Relaxed structures: K(110) on Ti-ended Ti2SnC(0001) (211 MAX structure)

The metal film is strained to fit the substrate, and the learned potential PET-MAD placed it. DFT then relaxed the substrate's upper half and the film's two nearest planes, with the rest of the film rigid.

The strained film alone (24 K atoms), relaxed in r2SCAN+rVV10:
24
Lattice="6.3122 5.4666 0 -11.0464 8.1998 0 0 0 37.4644" pbc="T T F"
K 2.619 3.73 20.538
K -6.052 5.111 20.542
K -1.052 6.478 20.544
K -9.737 7.826 20.533
K -4.741 9.203 20.54
K -2.37 2.372 20.562
K 5.095 4.497 24.341
K -3.569 5.857 24.334
K -7.256 8.587 24.338
K -2.268 9.963 24.342
K 0.106 3.133 24.375
K 1.417 7.24 24.369
K -2.383 2.392 28.258
K 2.614 3.759 28.258
K -6.065 5.126 28.258
K -1.068 6.492 28.258
K -9.748 7.859 28.258
K -4.75 9.225 28.258
K 0.115 3.076 32.007
K 5.112 4.442 32.007
K -3.567 5.809 32.007
K 1.43 7.176 32.007
K -7.249 8.542 32.007
K -2.252 9.909 32.007

The substrate's slab alone (26 C, 26 Sn and 52 Ti atoms), relaxed in r2SCAN+rVV10:
104
Lattice="6.3122 5.4666 0 -11.0464 8.1998 0 0 0 37.4644" pbc="T T F"
Sn 0.005 1.819 5.5
Sn -4.729 4.552 5.5
Sn -1.573 4.552 5.5
Sn 1.583 4.552 5.5
Sn 4.739 4.552 5.5
Sn -9.463 7.286 5.5
Sn -6.307 7.286 5.5
Sn -3.151 7.286 5.5
Sn 0.005 7.286 5.5
Sn 3.161 7.286 5.5
Sn -7.885 10.019 5.5
Sn -4.729 10.019 5.5
Sn -1.573 10.019 5.5
Ti -3.156 3.644 7.999
Ti 0 3.644 7.999
Ti 3.156 3.644 7.999
Ti -7.89 6.378 7.999
Ti -4.734 6.378 7.999
Ti -1.578 6.378 7.999
Ti 1.578 6.378 7.999
Ti 4.734 6.378 7.999
Ti -9.468 9.111 7.999
Ti -6.312 9.111 7.999
Ti -3.156 9.111 7.999
Ti 0 9.111 7.999
Ti -4.734 11.844 7.999
C 0 0 9.098
C -1.578 2.733 9.098
C 1.578 2.733 9.098
C -6.312 5.467 9.098
C -3.156 5.467 9.098
C 0 5.467 9.098
C 3.156 5.467 9.098
C -7.891 8.2 9.098
C -4.735 8.2 9.098
C -1.578 8.2 9.098
C 1.578 8.2 9.098
C -6.313 10.933 9.098
C -3.156 10.933 9.098
Ti 0 1.822 10.214
Ti -4.734 4.556 10.214
Ti -1.578 4.556 10.214
Ti 1.578 4.556 10.214
Ti 4.734 4.556 10.214
Ti -9.468 7.289 10.214
Ti -6.312 7.289 10.214
Ti -3.156 7.289 10.214
Ti 0 7.289 10.214
Ti 3.156 7.289 10.214
Ti -7.89 10.022 10.214
Ti -4.734 10.022 10.214
Ti -1.578 10.022 10.214
Sn -3.156 3.644 12.525
Sn 0 3.644 12.525
Sn 3.156 3.644 12.525
Sn -7.89 6.378 12.525
Sn -4.734 6.378 12.525
Sn -1.578 6.378 12.525
Sn 1.578 6.378 12.525
Sn 4.734 6.378 12.525
Sn -9.468 9.111 12.525
Sn -6.312 9.111 12.525
Sn -3.156 9.111 12.525
Sn 0 9.111 12.525
Sn -4.734 11.844 12.525
Ti 0 1.822 14.841
Ti -4.734 4.555 14.841
Ti -1.578 4.555 14.841
Ti 1.578 4.555 14.841
Ti 4.734 4.555 14.841
Ti -9.468 7.288 14.841
Ti -6.312 7.288 14.841
Ti -3.156 7.288 14.841
Ti 0 7.288 14.841
Ti 3.156 7.288 14.841
Ti -7.89 10.022 14.841
Ti -4.734 10.022 14.841
Ti -1.578 10.022 14.841
C 0 0 15.992
C -1.578 2.733 15.992
C 1.578 2.733 15.992
C -6.312 5.467 15.992
C -3.156 5.466 15.992
C 0 5.466 15.992
C 3.156 5.467 15.992
C -7.89 8.2 15.992
C -4.734 8.2 15.992
C -1.578 8.2 15.992
C 1.578 8.2 15.992
C -6.312 10.933 15.992
C -3.156 10.933 15.992
Ti -3.156 3.644 17.037
Ti 0 3.644 17.037
Ti 3.156 3.644 17.037
Ti -7.89 6.378 17.037
Ti -4.734 6.378 17.037
Ti -1.578 6.378 17.037
Ti 1.578 6.378 17.037
Ti 4.734 6.378 17.037
Ti -9.468 9.111 17.037
Ti -6.312 9.111 17.037
Ti -3.156 9.111 17.037
Ti 0 9.111 17.037
Ti -4.734 11.844 17.037

The strained film alone (24 K atoms), relaxed in r2SCAN+rVV10:
24
Lattice="6.3122 5.4666 0 -11.0464 8.1998 0 0 0 37.4644" pbc="T T F"
K -2.371 2.438 19.204
K 2.627 3.804 19.204
K -6.053 5.171 19.204
K -1.056 6.538 19.204
K -9.735 7.904 19.204
K -4.738 9.271 19.204
K 0.12 3.118 23.057
K 5.117 4.485 23.057
K -3.563 5.851 23.057
K 1.435 7.218 23.057
K -7.245 8.585 23.057
K -2.248 9.951 23.057
K -2.376 2.432 26.771
K 2.621 3.799 26.771
K -6.058 5.166 26.771
K -1.061 6.532 26.771
K -9.74 7.899 26.771
K -4.743 9.266 26.771
K 0.122 3.116 30.519
K 5.12 4.482 30.519
K -3.56 5.849 30.519
K 1.437 7.216 30.519
K -7.242 8.582 30.519
K -2.245 9.949 30.519
